Relaxed crystal structures

KGaO2 (Pbca), relaxed in r2SCAN:
{"group": "Pbca", "cell": {"a": 5.51, "b": 11.049, "c": 15.807}, "sites": [["K", "8c", 0.757, 0.0168, 0.0613], ["K", "8c", 0.8012, 0.2659, 0.1834], ["Ga", "8c", 0.2635, 0.0088, 0.189], ["Ga", "8c", 0.2845, 0.2631, 0.0645], ["O", "8c", 0.5762, 0.3027, 0.0141], ["O", "8c", 0.1504, 0.4077, 0.1009], ["O", "8c", 0.442, 0.9788, 0.2857], ["O", "8c", 0.3325, 0.1663, 0.1577]]}

Na3GaSiO5 (Pna21), relaxed in r2SCAN:
{"group": "Pna2_1", "cell": {"a": 6.272, "b": 16.305, "c": 4.957}, "sites": [["Na", "4a", 0.1499, 0.0309, 0.96], ["Na", "4a", 0.2183, 0.2176, 0.9444], ["Na", "4a", 0.0923, 0.8189, 0.9488], ["Si", "4a", 0.1965, 0.4164, -0.0077], ["Ga", "4a", 0.101, 0.6059, -0.0183], ["O", "4a", 0.2256, 1.0114, 0.4239], ["O", "4a", 0.2566, 0.1964, 0.4113], ["O", "4a", 0.1591, 0.4152, 0.3211], ["O", "4a", 0.0346, 0.6048, 0.3534], ["O", "4a", 0.1144, 0.8541, 0.4155]]}

Na3GaO(O2)2 (P-1), relaxed in r2SCAN:
{"group": "P-1", "cell": {"a": 6.818, "b": 6.278, "c": 6.423, "alpha": 88.48, "beta": 98.06, "gamma": 122}, "sites": [["Na", "2i", 0.7808, 0.2541, 0.0355], ["Na", "2i", 0.7862, 0.229, 0.5706], ["Na", "2i", 0.6725, 0.6314, 0.3495], ["Ga", "2i", 0.1748, 0.1791, 0.1399], ["O", "2i", 0.0314, 0.1731, 0.8605], ["O", "2i", 0.264, 0.5154, 0.2275], ["O", "2i", 0.0581, 0.3216, 0.3382], ["O", "2i", 0.4467, 0.1966, 0.3741], ["O", "2i", 0.463, 0.2052, 0.1378]]}

K4Ga2O3(O2)2 (C2), relaxed in r2SCAN:
{"group": "C2", "cell": {"a": 9.131, "b": 5.655, "c": 8.316, "beta": 93.48}, "sites": [["K", "4c", 0.0067, 0.0129, 0.2144], ["K", "4c", 0.645, 0, 0.3594], ["Ga", "4c", 0.3336, 0.0271, 0.065], ["O", "2a", 0, 0.3845, 0], ["O", "4c", 0.18, 0.8323, 0.0099], ["O", "4c", 0.3427, 0.0893, 0.2894], ["O", "4c", 0.3478, 0.8397, 0.3527]]}

K4Ga2O3(O2)2 (P-1), relaxed in r2SCAN:
{"group": "P-1", "cell": {"a": 7.945, "b": 6.154, "c": 10.739, "alpha": 79.17, "beta": 86.03, "gamma": 125.09}, "sites": [["K", "2i", 1.0019, 0.5164, 0.1781], ["K", "2i", 0.5408, 1.0315, 0.1405], ["K", "2i", 0.7523, 0.1921, 0.5461], ["K", "2i", 0.7986, 0.7852, 0.3807], ["Ga", "2i", 0.3806, 0.3807, 0.225], ["Ga", "2i", 0.1493, 0.1586, 0.0583], ["O", "2i", 0.8794, 1.0632, 0.0494], ["O", "2i", 0.3297, 0.5202, 0.0737], ["O", "2i", 0.191, 1.0193, 0.2181], ["O", "2i", 0.3323, 0.4923, 0.3635], ["O", "2i", 0.0977, 0.343, 0.3958], ["O", "2i", 0.6258, 0.2734, 0.3357], ["O", "2i", 0.6507, 0.4751, 0.2191]]}

Rb2KGaO(O2)2 (P-1), relaxed in r2SCAN:
{"group": "P-1", "cell": {"a": 8.089, "b": 6.506, "c": 7.418, "alpha": 86.68, "beta": 103.83, "gamma": 123.29}, "sites": [["Rb", "2i", 0.7533, 0.2748, 0.0341], ["K", "2i", 0.7882, 0.242, 0.5652], ["Rb", "2i", 0.6859, 0.6982, 0.3271], ["Ga", "2i", 0.1671, 0.161, 0.1198], ["O", "2i", 0.0179, 0.1771, 0.886], ["O", "2i", 0.2168, 0.3878, 0.2981], ["O", "2i", 0.0221, 0.2765, 0.3588], ["O", "2i", 0.4834, 0.1447, 0.2709], ["O", "2i", 0.418, 0.238, 0.0962]]}

RbK2GaO(O2)2 (Cmc21), relaxed in r2SCAN:
{"group": "Cmc2_1", "cell": {"a": 12.947, "b": 7.773, "c": 6.119}, "sites": [["Rb", "4a", 0, 0.1193, 0.985], ["K", "8b", 0.2254, 0.4169, 0.1906], ["Ga", "4a", 0, 0.3836, 0.4781], ["O", "4a", 0, 0.4525, 0.193], ["O", "8b", 0.1217, 0.2642, 0.5369], ["O", "8b", 0.146, 0.1367, 0.3609]]}

K3GaSiO5 (Pna21), relaxed in r2SCAN:
{"group": "Pna2_1", "cell": {"a": 6.961, "b": 17.262, "c": 5.304}, "sites": [["K", "4a", 0.1519, 0.9728, 0.98], ["K", "4a", 0.0911, 0.1763, 0.95], ["K", "4a", 0.2075, 0.7798, 0.9431], ["Si", "4a", 0.0966, 0.3977, 0.9973], ["Ga", "4a", 0.1724, 0.5803, 0.9948], ["O", "4a", 0.2617, 0.9748, 0.4647], ["O", "4a", 0.1175, 0.138, 0.4426], ["O", "4a", 0.0378, 0.3921, 0.2996], ["O", "4a", 0.1004, 0.5884, 0.3344], ["O", "4a", 0.2873, 0.8212, 0.4211]]}

Na3GaSiO5 (Pna21), relaxed in r2SCAN:
{"group": "Pna2_1", "cell": {"a": 6.275, "b": 16.088, "c": 4.983}, "sites": [["Na", "4a", 0.0772, 0.178, 0], ["Na", "4a", 0.1472, 0.9673, 0.0198], ["Na", "4a", 0.2266, 0.7792, 0.005], ["Ga", "4a", 0.1893, 0.5839, 0.0429], ["Si", "4a", 0.1049, 0.3932, 0.0468], ["O", "4a", 0.0636, 0.3912, 0.374], ["O", "4a", 0.09, 0.1505, 0.4775], ["O", "4a", 0.1278, 0.5857, 0.4112], ["O", "4a", 0.2132, 0.3084, 0.9561], ["O", "4a", 0.228, 0.9722, 0.4891]]}

Na3GaSiO5 (Pna21), relaxed in r2SCAN:
{"group": "Pna2_1", "cell": {"a": 5.822, "b": 17.633, "c": 5.03}, "sites": [["Na", "4a", 0.1768, 1.001, -0.0111], ["Na", "4a", 0.6738, 0.0955, -0.0096], ["Na", "4a", 0.8392, 0.1991, 0.5], ["Ga", "4a", 0.1918, 0.2023, 0.0226], ["Si", "4a", 0.332, 0.1037, 0.5189], ["O", "4a", 0.8805, 0.2153, 0.9593], ["O", "4a", 0.2969, 0.1186, 0.8451], ["O", "4a", 0.2108, 0.1805, 0.3827], ["O", "4a", 0.1992, 0.0267, 0.4449], ["O", "4a", 0.6023, 0.1032, 0.4539]]}
